Relaxed crystal structures

Hf2WSi2 (P4/mbm), relaxed in r2SCAN:
{"group": "P4/mbm", "cell": {"a": 6.645, "c": 3.737}, "sites": [["Hf", "4g", 0.1743, 0.6743, 0], ["W", "2b", 0, 0, 0.5], ["Si", "4h", 0.3722, 0.8722, 0.5]]}
